Relaxed structures from a DFT study of interstitial Fe in GaAl7N8 (Cm)

They can include metastable forms and reference structures, such as a clean host or a free molecule. Learned potentials proposed many of the starting structures, and made any amorphous part.

A periodic cell (Al28FeGa4N32, charge +2), relaxed in r2SCAN:
65
Lattice="-5.0094 -6.2314 -5.3961 5.0094 -6.2314 5.3961 -5.0098 -6.2314 5.3975" pbc="T T T"
Al -4.895 -7.619 -2.598
N -4.437 -9.358 -1.914
Al -2.486 -9.36 -1.821
Al -2.464 -6.21 -1.8
Al -2.465 -3.127 -1.812
N -4.363 -6.14 -1.75
N -6.971 -9.359 0.007
Ga -5.036 -9.36 -0.013
N -1.917 -9.359 -0.021
Al -0.003 -9.358 0.002
N -1.94 -6.246 -0.008
N -1.844 -3.128 0.029
N -4.391 -10.956 0.866
Al -7.509 -10.922 0.909
Al -2.496 -10.912 0.882
N 0.62 -10.891 0.919
N -4.391 -7.762 0.865
Al -2.497 -7.807 0.882
N 0.62 -7.827 0.92
Al -2.536 -4.727 0.877
N 0.566 -4.602 0.94
N 0.565 -1.651 0.94
Fe -0.722 -3.127 1.789
Al -4.984 -10.935 2.639
Al -4.983 -7.783 2.638
N -1.841 -14.067 2.682
N -6.932 -14.02 2.697
Al -5.02 -14.037 2.712
N -6.875 -10.909 2.697
N -1.874 -10.926 2.676
Al 0.019 -10.88 2.693
N -1.873 -7.791 2.675
Al 0.02 -7.836 2.695
N -1.841 -4.65 2.683
Al 0.114 -4.865 2.798
N -4.371 -12.474 3.548
N -4.351 -9.358 3.46
Al -2.458 -9.358 3.54
N -4.37 -6.245 3.547
N -4.43 -15.591 3.601
Al -2.553 -15.59 3.644
Al -2.479 -12.467 3.586
N 0.65 -9.359 3.573
Al -2.479 -6.251 3.587
N 0.646 -6.343 3.647
Al 2.545 -6.277 3.596
Al -4.883 -9.358 5.172
Ga -5.017 -12.485 5.386
N -1.915 -12.468 5.391
Al -0.004 -12.442 5.417
N -1.978 -9.358 5.371
Ga -0.01 -9.358 5.394
N -1.914 -6.251 5.392
Al -0.003 -6.275 5.418
N 3.07 -6.24 5.388
Al -2.499 -14.029 6.304
Al -2.498 -10.909 6.295
N 0.606 -10.932 6.337
Al -2.498 -7.809 6.296
N 0.605 -7.785 6.338
Al 2.473 -7.76 6.273
N -1.865 -14.04 8.092
N -1.923 -10.93 8.092
Al -0.011 -10.914 8.106
Ga -0.008 -12.463 10.782

A periodic cell (Al28FeGa4N32, charge +2, atomic moments summing to 1.9 μB), relaxed in r2SCAN:
65
Lattice="-5.0094 -6.2314 -5.3961 5.0094 -6.2314 5.3961 -5.0098 -6.2314 5.3975" pbc="T T T"
Al -4.845 -7.658 -2.569
N -4.358 -9.347 -1.82
Al -2.449 -9.346 -1.78
Al -2.459 -6.201 -1.796
Al -2.479 -3.115 -1.836
N -4.361 -6.142 -1.745
Al -5.009 -12.489 0.029
N -1.931 -12.455 -0.003
N -6.956 -9.346 0.024
Ga -5.01 -9.347 0.023
N -1.887 -9.346 0.015
Al 0.01 -9.346 0.025
N -1.932 -6.238 -0.004
Ga 0 -6.242 0
N -1.88 -3.114 -0.033
N -4.38 -10.953 0.891
Al -7.497 -10.913 0.916
Al -2.488 -10.9 0.896
N 0.634 -10.882 0.928
Al -2.489 -7.793 0.896
N 0.633 -7.809 0.928
N -4.381 -7.741 0.89
Al -2.544 -4.718 0.855
N 0.57 -1.638 0.948
N 0.563 -4.586 0.952
Fe -0.823 -3.118 1.777
N -1.841 -14.074 2.688
N -6.922 -14.01 2.705
Al -5.014 -14.022 2.717
N -6.87 -10.904 2.697
Al -4.98 -10.926 2.655
N -1.868 -10.921 2.686
Al 0.023 -10.88 2.698
Al -4.98 -7.767 2.654
N -1.868 -7.774 2.686
Al 0.022 -7.813 2.698
N -1.843 -4.625 2.693
Al 0.162 -4.805 2.832
N -4.344 -9.346 3.467
Al -2.449 -9.348 3.545
N -4.433 -15.579 3.616
N -4.363 -12.465 3.56
Al -2.472 -12.457 3.592
N 0.639 -9.347 3.565
Al 2.551 -6.261 3.601
N -4.363 -6.229 3.559
Al -2.473 -6.239 3.593
Al -2.564 -15.58 3.677
N 0.65 -6.321 3.653
Al -4.877 -9.343 5.177
Ga -5.008 -18.681 5.397
N -1.909 -12.454 5.396
Al 0.001 -12.436 5.425
N -1.975 -9.346 5.377
Ga -0.005 -9.347 5.392
N -1.908 -6.238 5.396
Al 2.465 -7.744 6.25
Al -2.489 -14.01 6.312
Al -2.489 -10.894 6.304
N 0.604 -10.92 6.34
Al -2.487 -7.796 6.304
N 0.604 -7.772 6.34
N -1.861 -14.021 8.093
N -1.914 -10.914 8.101
Al -0.005 -10.903 8.113

A periodic cell (Al28FeGa4N32, charge +4, atomic moments summing to 1.9 μB), relaxed in r2SCAN:
65
Lattice="-5.0094 -6.2314 -5.3961 5.0094 -6.2314 5.3961 -5.0098 -6.2314 5.3975" pbc="T T T"
Al -5.1 -7.695 -2.674
N -4.298 -9.347 -1.953
N -4.41 -6.23 -1.802
Al -2.532 -6.203 -1.803
Al -2.278 -9.346 -1.564
N -6.866 -12.341 -0.069
N -1.946 -12.46 0.004
Al -4.966 -12.421 -0.017
N -6.944 -9.346 -0.041
Al -4.966 -6.272 -0.017
N -1.946 -6.233 0.004
N -1.944 -3.115 -0.013
Ga -5.016 -9.347 0.057
Al 0.06 -9.347 0.065
N -1.836 -9.346 0.154
Al -7.501 -10.869 0.906
N -4.367 -10.92 0.91
N -4.367 -7.773 0.91
Al -2.54 -4.665 0.878
Al -2.484 -10.916 0.974
N 0.632 -10.896 0.951
Al -2.485 -7.777 0.974
N 0.632 -7.797 0.951
N 0.686 -4.558 0.961
N 0.686 -1.673 0.961
Fe 1.695 -3.116 1.839
N -6.977 -14.083 2.659
Al -4.989 -14.029 2.696
N -1.937 -14.038 2.665
N -6.91 -10.914 2.69
Al -5.019 -10.902 2.688
Al -0.01 -10.895 2.726
Al -5.019 -7.791 2.688
Al -0.01 -7.798 2.726
Al -0.092 -4.767 2.723
N -1.937 -4.654 2.665
N -1.907 -10.909 2.764
N -1.907 -7.783 2.764
N -4.469 -15.578 3.619
Al -2.544 -15.578 3.579
N -4.416 -12.465 3.561
Al -2.517 -12.49 3.567
N -4.436 -9.346 3.581
Al -2.555 -9.346 3.597
N 0.595 -9.346 3.581
Al 2.498 -9.346 3.578
Al 2.477 -6.259 3.594
N -4.417 -6.228 3.561
Al -2.518 -6.203 3.567
N 0.599 -6.232 3.594
N -1.857 -12.583 5.327
Al -5.096 -9.346 5.304
Ga -5.024 -18.64 5.375
Ga -5.025 -12.517 5.374
Ga 0.016 -9.346 5.406
N -2.041 -9.346 5.511
Al -2.347 -11.116 6.188
Al -2.346 -7.577 6.189
Al -2.492 -14.055 6.302
N 0.561 -10.951 6.311
Al 2.469 -7.797 6.275
N 0.561 -7.742 6.311
N -1.901 -14.01 8.086
Al 0.02 -10.895 8.092
N -1.969 -10.841 8.055

A periodic cell (Al28FeGa4N32, charge +4, atomic moments summing to 3.7 μB), relaxed in r2SCAN:
65
Lattice="-5.0094 -6.2314 -5.3961 5.0094 -6.2314 5.3961 -5.0098 -6.2314 5.3975" pbc="T T T"
Al -5.131 -7.681 -2.654
N -4.33 -9.359 -1.971
N -4.412 -6.233 -1.796
Al -2.525 -6.221 -1.792
Al -2.236 -9.36 -1.616
N -6.868 -12.362 -0.054
Al -0.13 -3.127 -0.131
N -1.96 -12.476 0.016
Al -4.967 -12.434 -0.012
Ga -0.026 -12.417 -0.017
N -6.95 -9.359 -0.031
Al -4.968 -6.283 -0.012
Ga -0.025 -6.299 -0.016
N -1.959 -6.241 0.017
N -1.967 -3.127 -0.003
Ga -5.024 -9.358 0.066
N -1.855 -9.358 0.131
Al 0.045 -9.358 0.069
Al -7.512 -10.886 0.912
N -4.376 -10.931 0.912
N -4.376 -7.785 0.912
Al -2.553 -4.685 0.893
Al -2.492 -10.922 0.967
N 0.621 -10.901 0.953
Al -2.492 -7.795 0.968
N 0.622 -7.816 0.952
N 0.649 -4.621 0.954
N 0.648 -1.631 0.952
Fe 1.516 -3.127 1.761
N -6.935 -14.059 2.697
Al -4.986 -14.029 2.716
N -1.959 -14.043 2.682
N -6.92 -10.922 2.698
Al -5.029 -10.921 2.688
Al -0.017 -10.905 2.727
Al -5.029 -7.799 2.689
Al -0.017 -7.813 2.727
Al -0.123 -4.804 2.742
N -1.96 -4.674 2.682
N -1.913 -10.915 2.763
N -1.913 -7.803 2.763
N -4.472 -15.591 3.627
Al -2.555 -15.59 3.592
N -4.414 -12.468 3.572
Al -2.527 -12.484 3.585
N -4.446 -9.36 3.574
Al -2.563 -9.36 3.602
N 0.582 -9.359 3.59
Al 2.482 -9.359 3.575
N -4.414 -6.251 3.571
N 0.597 -6.253 3.6
Al 2.484 -6.266 3.604
Al -2.527 -6.234 3.585
N -1.859 -12.587 5.342
Ga 0.022 -9.357 5.416
N -2.071 -9.359 5.526
Al -2.292 -11.122 6.244
Al -2.294 -7.595 6.244
Al -2.502 -14.063 6.309
N 0.549 -10.963 6.32
N 0.55 -7.753 6.321
Al 2.457 -7.801 6.289
N -1.91 -14.028 8.094
N -1.924 -10.892 8.093
Al 0.023 -10.921 8.113

A periodic cell (Al28FeGa4N32, atomic moments summing to 1.9 μB), relaxed in r2SCAN:
65
Lattice="-5.0094 -6.2314 -5.3961 5.0094 -6.2314 5.3961 -5.0098 -6.2314 5.3975" pbc="T T T"
Al -4.974 -7.798 -2.681
Al -2.392 -3.171 -1.859
Al -2.478 -9.35 -1.798
N -4.368 -9.348 -1.835
N -4.403 -6.24 -1.803
Al -2.503 -6.235 -1.805
N -6.938 -12.46 0.004
N -1.924 -12.452 -0.002
N -6.965 -9.351 0.006
Ga -5.014 -9.338 -0.008
N -1.892 -9.347 0.001
Al -5.002 -6.243 -0.005
N -1.961 -6.228 -0.003
Ga -0.012 -6.216 0.006
N -1.879 -3.126 0.01
Al -5.063 -12.407 0.051
Al -7.522 -10.906 0.905
N -4.386 -10.901 0.919
Al -2.498 -10.902 0.896
N 0.617 -10.896 0.889
N -4.39 -7.759 0.903
Al -2.512 -7.794 0.881
N 0.61 -7.809 0.889
Al -2.502 -4.665 0.901
N 0.605 -4.639 0.928
N 0.613 -1.59 0.925
Al -0.06 -7.807 2.626
N -6.904 -14.022 2.709
N -6.856 -10.956 2.674
Al -4.971 -10.921 2.698
N -1.901 -10.912 2.697
Al 0.002 -10.945 2.657
Al -4.982 -7.785 2.681
N -1.931 -7.799 2.679
N -1.905 -4.665 2.702
Al -0.005 -4.652 2.697
Al -5.001 -14.001 2.76
N -1.848 -14.028 2.759
N 0.699 -9.425 3.361
N -4.373 -6.237 3.545
N -4.408 -15.583 3.608
Al -2.509 -15.581 3.606
Al -2.481 -12.464 3.614
N -4.368 -12.446 3.599
Al -2.521 -9.357 3.578
N -4.42 -9.346 3.59
Al -2.485 -6.232 3.588
N 0.604 -6.176 3.557
Al 2.552 -6.199 3.567
Fe 1.102 -7.912 4.566
Al -4.998 -15.586 5.4
N -1.896 -12.461 5.409
N -2.026 -9.369 5.402
Ga -0.128 -9.45 5.445
Al -4.986 -9.35 5.398
Ga -4.992 -6.242 5.375
Al -2.506 -14.019 6.299
N 0.612 -10.964 6.328
Al -2.529 -10.931 6.316
Al -2.507 -7.784 6.312
Al 2.596 -7.773 6.385
N 0.687 -7.626 6.482
N -1.859 -14.012 8.071
N -1.87 -10.889 8.086
Al 0.022 -10.905 8.106

A periodic cell (Al28FeGa4N32, charge -2), relaxed in r2SCAN:
65
Lattice="-5.0094 -6.2314 -5.3961 5.0094 -6.2314 5.3961 -5.0098 -6.2314 5.3975" pbc="T T T"
Al -4.99 -7.787 -2.716
Al -2.518 -6.232 -1.854
N -4.361 -9.273 -1.762
Al -2.466 -9.345 -1.795
N -4.389 -6.233 -1.841
Al -2.468 -3.121 -1.796
N -1.987 -6.233 -0.065
N -6.908 -12.464 0.045
Al -5.005 -12.464 0.05
N -1.896 -9.357 0.001
Al 0.005 -9.394 0.017
N -6.962 -9.292 0.027
Ga -5.017 -9.283 0.039
Al -4.908 -6.233 -0.011
N -1.896 -3.108 0
Al 0.005 -3.072 0.018
Al -7.517 -10.878 0.897
N -4.394 -10.895 0.9
Al -2.506 -10.911 0.867
N 0.618 -10.927 0.903
Al -2.424 -7.795 0.918
Al -2.424 -4.671 0.918
N 0.618 -1.538 0.903
N -4.321 -7.743 0.951
N 0.589 -8.106 1.096
N 0.592 -4.356 1.1
Fe 0.763 -6.232 1.606
Al -5.004 -14.062 2.647
Al -5.004 -10.868 2.648
N -6.896 -14.021 2.687
N -1.877 -14.031 2.662
N -6.896 -10.906 2.687
N -1.877 -10.896 2.662
Al 0.019 -10.91 2.68
Al -4.939 -7.79 2.719
Al -0.049 -7.896 2.832
N -1.932 -7.825 2.76
N -1.932 -4.641 2.76
Al -0.048 -4.568 2.833
N -4.338 -12.465 3.308
Al 2.459 -6.233 3.426
N -4.392 -15.556 3.611
Al -2.51 -15.534 3.627
Al -2.437 -12.464 3.565
N -4.394 -9.372 3.611
Al -2.512 -9.395 3.627
N 0.646 -9.423 3.633
N -4.34 -6.232 3.573
Al -2.458 -6.233 3.634
N 0.534 -6.233 3.71
Ga -5.024 -12.466 5.062
N -1.75 -12.464 5.302
N 3.025 -6.233 5.332
N -1.953 -9.404 5.424
Ga -0.008 -9.415 5.435
Ga 4.973 -6.233 5.363
N 0.689 -10.955 6.346
Al -2.507 -7.818 6.294
N 0.615 -7.803 6.296
Al 2.503 -7.787 6.263
Al -2.543 -13.898 6.375
Al -2.542 -11.03 6.375
N -1.781 -14.082 8.142
Al 0.071 -10.906 8.115
N -1.781 -10.847 8.142

A periodic cell (Al28FeGa4N32, charge -2, atomic moments summing to 1.8 μB), relaxed in r2SCAN:
65
Lattice="-5.0094 -6.2314 -5.3961 5.0094 -6.2314 5.3961 -5.0098 -6.2314 5.3975" pbc="T T T"
Al -4.951 -7.79 -2.698
N -4.358 -9.352 -1.854
Al -7.506 -9.351 -1.808
Al -2.466 -9.367 -1.817
N -4.405 -6.227 -1.818
Al -2.507 -6.206 -1.807
Al -2.455 -3.062 -1.812
N -6.949 -12.444 0.016
Al -5.062 -12.341 0.043
N -6.961 -9.356 -0.012
N -1.881 -9.351 -0.011
Ga -5.016 -9.313 -0.032
Al -5.006 -6.259 -0.03
N -1.945 -6.239 -0.016
N -1.816 -3.148 0.023
Al -7.524 -10.888 0.928
Al -2.5 -10.922 0.873
N 0.625 -10.883 0.906
N -4.392 -10.832 0.905
N -4.372 -7.767 0.87
Al -2.502 -7.794 0.865
N 0.617 -7.806 0.887
Al -2.49 -4.678 0.892
N 0.577 -4.68 0.935
N 0.625 -1.58 0.916
N -4.128 -13.532 1.128
Al -5.007 -14.064 2.645
Al -0.037 -7.807 2.64
N -6.94 -14 2.725
N -1.816 -14.04 2.744
N -6.879 -10.902 2.699
Al -4.99 -10.915 2.689
N -1.905 -10.928 2.667
Al 0.005 -10.902 2.685
Al -4.957 -7.78 2.651
N -1.926 -7.8 2.666
N -1.888 -4.671 2.704
Al 0.002 -4.669 2.7
N 0.685 -9.369 3.344
N -4.352 -6.234 3.537
N -4.378 -15.592 3.635
N -4.395 -12.464 3.582
Al -2.508 -12.482 3.569
Al -2.518 -9.376 3.555
N -4.419 -9.343 3.553
Al 2.516 -6.313 3.587
Al -2.477 -6.233 3.584
N 0.587 -6.198 3.571
Fe 0.897 -8.002 4.748
Al -4.987 -15.585 5.403
Ga -5.024 -12.468 5.375
N -1.905 -12.481 5.373
Al -4.924 -9.364 5.383
N -2.209 -9.438 5.366
Ga -4.946 -6.224 5.361
N 3.163 -6.193 5.359
Ga -0.279 -9.436 5.917
Al -2.499 -14.028 6.275
Al -2.566 -10.979 6.315
Al -2.482 -7.82 6.3
Al 2.666 -7.746 6.325
N 0.667 -11.114 6.353
N -1.806 -14.011 8.002
N -1.916 -10.954 8.103
Al -0.002 -10.892 8.084

A periodic cell (Al28FeGa4N32, charge -4), relaxed in r2SCAN:
65
Lattice="-5.0094 -6.2314 -5.3961 5.0094 -6.2314 5.3961 -5.0098 -6.2314 5.3975" pbc="T T T"
Al -4.926 -7.792 -2.731
N -4.339 -6.231 -1.916
N -4.361 -9.291 -1.756
Al -2.478 -9.344 -1.79
Al -2.473 -3.127 -1.788
Al -2.352 -6.244 -1.731
N -6.92 -12.464 0.035
Al -5.012 -12.463 0.047
N -1.924 -9.353 0.016
N -6.984 -9.298 0.018
Ga -5.056 -9.312 0.037
Al -0.018 -9.334 0.006
Al -4.643 -6.232 0.013
N -1.92 -3.113 0.017
Al -0.015 -3.128 0.012
N -2.592 -6.229 0.115
Al -7.528 -10.873 0.896
N -4.419 -10.9 0.887
Al -2.525 -10.919 0.905
N 0.613 -10.901 0.861
N 0.609 -1.559 0.86
N -4.41 -7.856 1.026
Al -2.526 -7.825 0.97
Al -2.525 -4.637 0.974
N 0.627 -8.093 1.099
N 0.63 -4.36 1.114
Fe 0.757 -6.226 1.473
N -6.92 -14.057 2.65
N -1.791 -14.077 2.656
Al -5 -13.989 2.697
N -6.906 -10.885 2.664
Al -4.986 -10.936 2.69
Al 0.084 -10.902 2.664
N -1.79 -10.848 2.653
Al -0.047 -7.88 2.802
Al -4.987 -7.823 2.755
N -1.935 -7.823 2.782
N -1.937 -4.641 2.786
Al -0.051 -4.577 2.809
N -3.999 -12.462 3.075
Al 2.432 -6.234 3.445
N -4.391 -15.543 3.616
Al -2.509 -15.52 3.628
Al -2.252 -12.462 3.56
N -4.39 -9.389 3.62
Al -2.506 -9.407 3.626
N 0.653 -9.4 3.634
N -4.366 -6.232 3.566
Al -2.482 -6.232 3.632
N 0.532 -6.228 3.686
Ga -5.011 -12.504 4.835
N -1.593 -12.463 5.319
N -1.971 -9.4 5.409
Ga -0.044 -9.381 5.43
N 3.014 -6.234 5.358
Ga 4.961 -6.23 5.374
Al -2.498 -11.061 6.35
Al -2.524 -7.826 6.283
N 0.588 -7.794 6.286
Al 2.483 -7.78 6.304
Al -2.498 -13.864 6.353
N 0.6 -10.839 6.418
Al 0.022 -10.874 8.147
N -1.818 -14.067 8.178
N -1.818 -10.865 8.176

A periodic cell (Al28FeGa4N32, charge -4, atomic moments summing to 1.6 μB), relaxed in r2SCAN:
65
Lattice="-5.0094 -6.2314 -5.3961 5.0094 -6.2314 5.3961 -5.0098 -6.2314 5.3975" pbc="T T T"
Al -4.917 -7.81 -2.735
N -4.367 -6.233 -1.919
Al -2.482 -9.344 -1.785
Al -2.388 -6.235 -1.779
Al -2.48 -3.124 -1.783
N -4.362 -9.299 -1.737
N -6.912 -12.464 0.019
N -1.981 -12.464 0.007
Ga -0.032 -12.462 0.003
N -6.967 -9.303 -0.002
Ga -5.044 -9.319 0.048
N -1.912 -9.344 0.028
Al -0.002 -9.271 0.001
Al -4.662 -6.232 0.013
Al 0 -3.19 0.004
N -1.911 -3.122 0.03
Al -5.001 -12.464 0.071
N -2.616 -6.233 0.082
Al -7.537 -10.868 0.87
N -4.423 -10.895 0.906
Al -2.527 -10.911 0.936
N 0.608 -10.88 0.853
N 0.606 -1.582 0.852
N -4.43 -7.844 1.031
Al -2.538 -7.816 0.96
Al -2.538 -4.65 0.96
N 0.728 -8.117 1.18
N 0.73 -4.339 1.186
Fe 0.648 -6.228 1.329
N -6.953 -14.073 2.624
N -6.946 -10.859 2.628
N -1.776 -14.093 2.666
Al -5.014 -13.981 2.739
Al -5.009 -10.947 2.738
Al 0.093 -10.887 2.661
N -1.776 -10.835 2.665
Al -0.036 -7.868 2.823
Al -4.99 -7.809 2.766
N -1.922 -7.815 2.769
N -1.923 -4.65 2.77
Al -0.037 -4.594 2.824
N -3.962 -12.464 3.01
Al -2.248 -12.464 3.546
N -4.383 -15.565 3.608
Al -2.507 -15.531 3.614
N -4.383 -9.366 3.61
Al -2.506 -9.397 3.614
N -4.367 -6.233 3.582
Al -2.486 -6.233 3.622
Al 2.476 -6.234 3.556
N 0.649 -9.397 3.657
N 0.585 -6.232 3.692
Ga -5.17 -12.476 4.686
N -1.639 -12.465 5.336
N -1.957 -9.393 5.392
Ga -0.033 -9.376 5.442
Al -2.454 -13.913 6.338
Al -2.453 -11.014 6.337
Al -2.53 -7.83 6.264
N 0.586 -7.801 6.303
Al 2.482 -7.786 6.332
N 0.578 -10.852 6.426
N -1.837 -14.034 8.182
N -1.836 -10.897 8.182
Al 0.019 -10.889 8.161

A periodic cell (Al28FeGa4N32, charge -3, atomic moments summing to 1.1 μB), relaxed in r2SCAN:
65
Lattice="-5.0094 -6.2314 -5.3961 5.0094 -6.2314 5.3961 -5.0098 -6.2314 5.3975" pbc="T T T"
Al -4.991 -7.782 -2.737
N -4.426 -6.221 -1.883
Al -2.552 -6.219 -1.866
N -4.367 -9.289 -1.801
Al -2.469 -9.336 -1.795
Al -2.492 -3.107 -1.8
N -2.209 -6.169 -0.054
N -6.91 -12.446 0.024
Ga -0.032 -12.435 -0.02
N -1.952 -9.378 0.015
N -6.913 -9.301 -0.003
Ga -4.993 -9.306 0.015
Al -4.869 -6.218 -0.027
N -1.902 -3.101 0.008
Al 0.003 -3.094 0.003
Al -5.004 -12.466 0.064
N -4.405 -10.902 0.902
Al -2.514 -10.914 0.892
N 0.598 -10.878 0.869
Al -7.538 -10.843 0.884
Al -2.461 -7.779 0.888
Al -2.48 -4.646 0.921
N 0.606 -1.546 0.879
N -4.359 -7.756 0.953
N 0.666 -4.389 1.051
N 0.849 -8.239 1.302
Fe 0.778 -6.184 1.45
N -6.948 -14.017 2.654
N -1.866 -14.024 2.674
N -6.908 -10.89 2.679
Al -4.998 -10.873 2.675
N -1.857 -10.877 2.667
Al 0.024 -10.873 2.657
Al -4.927 -7.794 2.732
N -1.917 -7.813 2.736
N -1.91 -4.648 2.737
Al -5.015 -14.034 2.793
Al -0.029 -7.898 2.837
Al -0.048 -4.587 2.785
N -4.262 -12.386 3.33
Al 2.488 -6.245 3.489
N -4.333 -15.638 3.569
Al -2.488 -15.547 3.613
Al -2.429 -12.441 3.577
N -4.381 -9.359 3.61
Al -2.502 -9.384 3.61
N -4.333 -6.241 3.575
Al -2.456 -6.223 3.615
N 0.625 -9.424 3.702
N 0.577 -6.247 3.688
Ga -5.247 -12.98 4.994
N -1.742 -12.453 5.322
Al -5.016 -15.442 5.371
N -1.947 -9.357 5.402
N 3.027 -6.235 5.368
Ga -0.015 -9.376 5.487
Al -2.462 -10.969 6.334
Al -2.52 -7.793 6.277
Al 2.49 -7.786 6.294
Al -2.438 -13.937 6.405
N 0.633 -10.937 6.37
N 0.599 -7.779 6.358
N -1.811 -10.87 8.146
Al 0.056 -10.921 8.129
N -1.75 -14.056 8.193

A periodic cell (Al28FeGa4N32, charge -1, atomic moments summing to 1.1 μB), relaxed in r2SCAN:
65
Lattice="-5.0094 -6.2314 -5.3961 5.0094 -6.2314 5.3961 -5.0098 -6.2314 5.3975" pbc="T T T"
Al -4.968 -7.797 -2.699
Al -2.47 -9.368 -1.807
N -4.36 -9.346 -1.848
N -4.398 -6.24 -1.815
Al -2.498 -6.212 -1.811
N -6.956 -12.435 0.02
N -1.881 -12.437 -0.01
N -6.964 -9.354 -0.019
Ga -5.014 -9.328 -0.025
N -1.883 -9.348 -0.008
Al -5.001 -6.272 -0.02
N -1.956 -6.232 -0.008
Ga -0.014 -6.217 0.015
N -1.837 -3.142 0.028
Al -5.08 -12.356 0.058
Al -7.526 -10.881 0.928
N -4.389 -10.862 0.925
Al -2.496 -10.908 0.884
N 0.62 -10.887 0.89
N -4.363 -7.77 0.879
Al -2.495 -7.798 0.875
N 0.619 -7.813 0.893
Al -2.498 -4.667 0.896
N 0.601 -4.649 0.936
N 0.638 -1.59 0.919
N -4.273 -13.721 1.143
Al -0.035 -7.799 2.649
N -6.9 -14.019 2.712
N -1.841 -14.029 2.742
N -6.882 -10.893 2.707
Al -4.992 -10.895 2.707
N -1.902 -10.917 2.682
Al 0.002 -10.935 2.654
Al -4.947 -7.788 2.659
N -1.921 -7.799 2.676
N -1.904 -4.666 2.697
Al -0.004 -4.657 2.699
Al -4.995 -13.985 2.759
N 0.656 -9.41 3.373
N -4.348 -6.245 3.544
N -4.413 -15.588 3.596
Al -2.511 -15.58 3.583
Al -2.49 -12.466 3.59
N -4.379 -12.425 3.615
Al -2.512 -9.364 3.573
N -4.4 -9.338 3.587
Al 2.549 -9.274 3.587
Al 2.513 -6.317 3.585
Al -2.469 -6.23 3.592
N 0.584 -6.175 3.554
Fe 0.93 -7.912 4.724
Al -4.993 -15.587 5.397
N -1.894 -12.471 5.384
Ga -0.17 -9.575 5.414
Al -4.962 -9.354 5.397
N -2.075 -9.414 5.406
Ga -4.966 -6.24 5.37
Al -2.492 -14.025 6.276
Al -2.542 -10.967 6.332
N 0.614 -11.034 6.344
Al -2.477 -7.796 6.304
Al 2.602 -7.763 6.341
N -1.791 -14.014 7.995
N -1.888 -10.939 8.105
Al 0.005 -10.931 8.112

A periodic cell (Al28FeGa4N32, charge -1, atomic moments summing to 2.5 μB), relaxed in r2SCAN:
65
Lattice="-5.0094 -6.2314 -5.3961 5.0094 -6.2314 5.3961 -5.0098 -6.2314 5.3975" pbc="T T T"
Al -4.963 -7.793 -2.688
Al -7.505 -9.35 -1.798
N -4.361 -9.354 -1.847
Al -2.469 -9.354 -1.811
N -4.405 -6.23 -1.811
Al -2.507 -6.218 -1.806
Al -2.399 -3.139 -1.845
N -6.933 -12.458 0.008
N -6.959 -9.351 0.001
Ga -5.014 -9.314 -0.022
N -1.882 -9.345 -0.009
Al -5.004 -6.25 -0.02
N -1.951 -6.234 -0.013
N -1.845 -3.135 0.012
Al -5.049 -12.349 0.053
Al -7.518 -10.899 0.91
Al -2.489 -10.908 0.883
N 0.628 -10.888 0.894
N -4.379 -10.844 0.907
N -4.386 -7.76 0.89
Al -2.512 -7.792 0.866
N 0.616 -7.798 0.866
Al -2.487 -4.673 0.897
N 0.578 -4.672 0.935
N 0.607 -1.579 0.922
N -4.174 -13.611 1.099
Al -0.056 -7.812 2.596
N -6.929 -14.002 2.715
Al -5.003 -14.047 2.679
N -1.827 -14.036 2.748
N -6.858 -10.938 2.676
Al -4.973 -10.92 2.686
N -1.896 -10.916 2.683
Al 0.012 -10.917 2.67
Al -4.972 -7.777 2.67
N -1.932 -7.8 2.664
N -1.888 -4.673 2.709
Al 0.002 -4.671 2.703
N 0.726 -9.374 3.293
N -4.362 -6.231 3.543
N -4.38 -15.587 3.626
N -4.379 -12.461 3.576
Al -2.491 -12.476 3.588
Al -2.522 -9.366 3.564
N -4.427 -9.345 3.565
Al -2.483 -6.235 3.585
N 0.594 -6.22 3.583
Al 2.535 -6.247 3.587
Fe 0.9 -8.06 4.657
Al -4.986 -15.584 5.397
Ga -5.026 -12.458 5.367
N -1.902 -12.472 5.392
Al -4.945 -9.359 5.392
N -2.171 -9.409 5.38
Ga -4.962 -6.226 5.366
N 3.137 -6.199 5.369
Ga -0.268 -9.435 5.882
Al -2.502 -14.022 6.293
Al -2.564 -10.963 6.316
Al -2.512 -7.802 6.309
Al 2.649 -7.748 6.343
N 0.661 -11.073 6.354
N -1.842 -14.007 8.057
N -1.906 -10.926 8.097
Al 0.006 -10.891 8.095

A periodic cell (Al28FeGa4N32, charge +1, atomic moments summing to 2.9 μB), relaxed in r2SCAN:
65
Lattice="-5.0094 -6.2314 -5.3961 5.0094 -6.2314 5.3961 -5.0098 -6.2314 5.3975" pbc="T T T"
Al -4.887 -7.682 -2.633
N -4.374 -9.36 -1.848
Al -2.463 -9.359 -1.8
N -4.365 -6.174 -1.771
Al -2.464 -6.222 -1.809
Al -2.483 -3.127 -1.841
N -1.903 -3.127 -0.059
N -6.953 -9.359 0.014
Ga -5.006 -9.359 -0.004
N -1.892 -9.359 0
Al 0.007 -9.359 0.008
N -1.935 -6.257 -0.014
Al -5.006 -6.23 0.007
N -4.382 -10.957 0.891
Al -7.501 -10.925 0.9
Al -2.49 -10.908 0.892
N 0.628 -10.887 0.915
N -4.381 -7.761 0.891
Al -2.49 -7.809 0.891
N 0.628 -7.831 0.914
Al -2.546 -4.744 0.863
N 0.627 -4.655 0.912
N 0.627 -1.6 0.912
Fe -0.996 -3.127 1.785
N -6.909 -14.025 2.699
Al -5.005 -14.03 2.705
N -1.898 -13.994 2.724
N -6.882 -10.917 2.683
Al -4.99 -10.928 2.659
N -1.875 -10.915 2.683
Al 0.018 -10.896 2.688
Al -4.991 -7.79 2.659
N -1.876 -7.802 2.683
Al 0.017 -7.822 2.687
N -1.899 -4.723 2.724
Al 0.121 -4.806 2.763
N -4.382 -12.468 3.549
N -4.363 -9.359 3.5
N 0.634 -9.358 3.549
N -4.382 -6.25 3.549
N -4.431 -15.591 3.601
Al -2.491 -12.448 3.598
Al -2.465 -9.358 3.553
Al -2.491 -6.269 3.598
N 0.644 -6.313 3.626
Al 2.545 -6.264 3.588
Al -2.557 -15.59 3.661
Al -4.874 -9.359 5.245
Ga -5.002 -12.483 5.387
N -1.895 -12.47 5.393
N -1.959 -9.358 5.375
Ga 0.003 -9.359 5.379
Al 0.004 -6.256 5.404
Ga -5.002 -6.235 5.388
N -1.895 -6.247 5.392
N 3.074 -6.227 5.383
Al -2.492 -14.024 6.296
Al -2.476 -10.918 6.294
N 0.599 -10.941 6.321
Al -2.475 -7.799 6.295
N 0.6 -7.777 6.321
Al 2.464 -7.741 6.259
N -1.873 -14.032 8.079
N -1.901 -10.924 8.095
Al 0.004 -10.92 8.101
